Relaxed surfaces of SrCu4Sn2 (I4/mcm)

Miller indices refer to the conventional cell with roughly a = 8.2 Å, c = 7.8 Å. A slab's termination, or an adsorbate's site, needn't be the most stable one. Unless it was free, the lattice is the bulk crystal's, which may come from another functional.

A (100) slab (24 Cu, 12 Sn and 6 Sr atoms), relaxed in r2SCAN:
42
Lattice="7.7367 0 0 0 8.1819 0 0 0 27.6728" pbc="T T F"
Sr 5.803 0 7.877
Sn 3.886 2.804 8.768
Sn 7.719 5.377 8.768
Cu 1.271 3.049 9.082
Cu 6.468 3.043 9.122
Cu 2.597 5.133 9.082
Cu 5.137 5.139 9.122
Sn 0.023 1.195 10.397
Sn 3.845 6.987 10.397
Cu 2.633 1.211 10.576
Cu 1.236 6.97 10.576
Cu 5.106 1.208 10.677
Cu 6.499 6.974 10.677
Sr 1.934 4.091 11.883
Sr 5.803 4.091 11.924
Cu 1.24 1.07 12.82
Cu 6.513 1.062 12.822
Cu 2.628 7.112 12.82
Cu 5.092 7.119 12.822
Sn 3.86 1.38 13.09
Sn 0.008 6.802 13.09
Sn 0.008 2.711 14.582
Sn 3.86 5.471 14.582
Cu 2.628 3.021 14.853
Cu 5.092 3.028 14.851
Cu 1.24 5.161 14.853
Cu 6.513 5.153 14.851
Sr 5.803 0 15.749
Sr 1.934 0 15.79
Cu 6.499 2.883 16.996
Cu 5.106 5.299 16.996
Cu 1.236 2.88 17.096
Cu 2.633 5.302 17.096
Sn 3.845 2.896 17.275
Sn 0.023 5.285 17.275
Cu 2.597 1.042 18.591
Cu 5.137 1.048 18.551
Cu 1.271 7.14 18.591
Cu 6.468 7.134 18.551
Sn 7.719 1.286 18.905
Sn 3.886 6.895 18.905
Sr 5.803 4.091 19.796

A (100) slab (24 Cu, 12 Sn and 6 Sr atoms), relaxed in r2SCAN with the first 14 atoms held:
42
Lattice="7.7367 0 0 0 8.1819 0 0 0 26.5815" pbc="T T F"
Sr 1.934 4.091 11.791
Sr 5.803 4.091 11.791
Cu 1.242 1.091 12.882
Cu 6.495 1.091 12.882
Cu 2.627 7.091 12.882
Cu 5.11 7.091 12.882
Sn 3.868 1.332 13.123
Sn 0 6.85 13.123
Sn 0 2.759 14.55
Sn 3.868 5.423 14.55
Cu 2.627 3 14.791
Cu 5.11 3 14.791
Cu 1.242 5.182 14.791
Cu 6.495 5.182 14.791
Sr 1.934 0 7.904
Sr 5.803 0 7.904
Sn 3.868 2.753 8.671
Sn 0 5.429 8.671
Cu 1.25 3.05 8.972
Cu 6.487 3.05 8.972
Cu 2.619 5.132 8.972
Cu 5.118 5.132 8.972
Sn 0 1.255 10.434
Sn 3.868 6.927 10.434
Cu 2.641 1.2 10.683
Cu 5.096 1.2 10.683
Cu 1.228 6.982 10.683
Cu 6.509 6.982 10.683
Sr 1.934 0 15.735
Sr 5.803 0 15.735
Cu 1.251 2.907 17.021
Cu 6.486 2.907 17.021
Cu 2.617 5.275 17.021
Cu 5.119 5.275 17.021
Sn 3.868 2.913 17.254
Sn 0 5.269 17.254
Cu 2.593 1.058 18.517
Cu 5.144 1.058 18.517
Cu 1.276 7.124 18.517
Cu 6.461 7.124 18.517
Sn 0 1.259 18.713
Sn 3.868 6.923 18.713

A (310) slab (32 Cu, 16 Sn and 8 Sr atoms), relaxed in r2SCAN:
56
Lattice="7.7367 0 0 -3.8683 12.9367 0 0 0 24.3689" pbc="T T F"
Sn 0 8.008 7.727
Cu 2.607 7.84 7.948
Cu 5.13 7.84 7.948
Sn 0 12.483 8.039
Sn 3.868 5.474 8.251
Sr 1.986 2.514 8.397
Sr 5.751 2.514 8.397
Cu -1.284 5.845 8.529
Cu 1.284 5.845 8.529
Sn 3.868 9.997 8.629
Cu -2.583 12.264 8.558
Cu 2.583 12.264 8.558
Cu -1.23 10.121 8.765
Cu 1.23 10.121 8.765
Sn 0 4.605 10.364
Cu 2.644 0.17 10.474
Cu 5.092 0.17 10.474
Sn 0 0.512 10.538
Cu 2.651 4.668 10.599
Cu 5.085 4.668 10.599
Sr -1.95 7.78 10.897
Sr 1.95 7.78 10.897
Cu -2.631 10.948 10.953
Cu 2.631 10.948 10.953
Sn 0 10.804 11.215
Sn 3.868 2.324 11.42
Cu 1.27 2.614 11.642
Cu 6.467 2.614 11.642
Cu -1.27 5.148 12.727
Cu 1.27 5.148 12.727
Sn 3.868 5.438 12.949
Sn 3.868 9.895 13.154
Cu -1.237 9.751 13.416
Cu 1.237 9.751 13.416
Sr -1.919 12.918 13.472
Sr 1.919 12.918 13.472
Cu 2.651 3.094 13.77
Cu 5.085 3.094 13.77
Sn 0 7.25 13.831
Cu 2.644 7.592 13.895
Cu 5.092 7.592 13.895
Sn 0 3.157 14.005
Cu -2.638 10.578 15.604
Cu 2.638 10.578 15.604
Sn 0 10.702 15.74
Cu 1.284 1.917 15.84
Cu 6.453 1.917 15.84
Cu -1.285 8.435 15.811
Cu 1.285 8.435 15.811
Sr 1.986 5.248 15.972
Sr 5.751 5.248 15.972
Sn 3.868 2.288 16.118
Sn 3.868 8.216 16.33
Cu -1.262 12.858 16.421
Cu 1.262 12.858 16.421
Sn 3.868 12.691 16.642

A (110) slab (16 Cu, 8 Sn and 4 Sr atoms), relaxed in r2SCAN:
28
Lattice="6.9596 0 0 -2.6593 6.4315 0 0 0 26.9709" pbc="T T F"
Sr 1.075 1.608 7.905
Sn -0.255 4.824 8.624
Cu 3.84 0.57 9.18
Cu 5.27 2.645 9.18
Sn 6.129 0.523 10.522
Sn 2.981 2.693 10.522
Cu 1.808 0.256 10.634
Cu 0.342 2.96 10.634
Cu 4.75 4.655 10.574
Cu 1.701 4.992 10.574
Cu 3.865 0.581 12.101
Cu 5.245 2.635 12.101
Sn -0.255 4.824 12.519
Sr 1.075 1.608 13.489
Sr 3.225 4.824 13.482
Sn 4.555 1.608 14.452
Cu -0.944 3.796 14.87
Cu 0.435 5.851 14.87
Cu 3.958 3.471 16.337
Cu 2.492 6.176 16.337
Cu 2.6 1.44 16.397
Cu -0.45 1.776 16.397
Sn 1.32 3.739 16.449
Sn -1.829 5.909 16.449
Cu -0.97 3.786 17.791
Cu 0.46 5.861 17.791
Sn 4.555 1.608 18.346
Sr 3.225 4.824 19.066

A (101) slab (16 Cu, 8 Sn and 4 Sr atoms), relaxed in r2SCAN:
28
Lattice="6.9596 0 0 -2.1501 6.6191 0 0 0 26.3383" pbc="T T F"
Cu 5.409 0.51 8.121
Sn 3.105 1.598 8.384
Sr 1.083 4.565 8.569
Cu 0.588 1.355 8.825
Cu 5.337 2.742 9.279
Sn 4.624 5.266 9.284
Cu 4.56 0.392 10.373
Cu 1.918 0.166 10.514
Sn -0.215 1.856 11.286
Cu -0.865 4.44 11.382
Sr 3.192 2.842 11.748
Cu 4.041 5.922 11.863
Sn 1.345 5.733 12.352
Cu 1.252 0.436 12.995
Cu 0.389 3.429 13.343
Sn 5.105 4.75 13.987
Cu 2.41 4.561 14.475
Sr 5.409 1.022 14.59
Cu 0.355 6.044 14.956
Sn 1.856 2.008 15.053
Cu -0.277 3.699 15.824
Cu 4.041 3.473 15.965
Cu 3.264 1.123 17.06
Sn 1.826 5.217 17.055
Cu 1.053 2.51 17.514
Sr -1.592 5.918 17.769
Sn 5.495 2.267 17.954
Cu 3.192 3.354 18.218
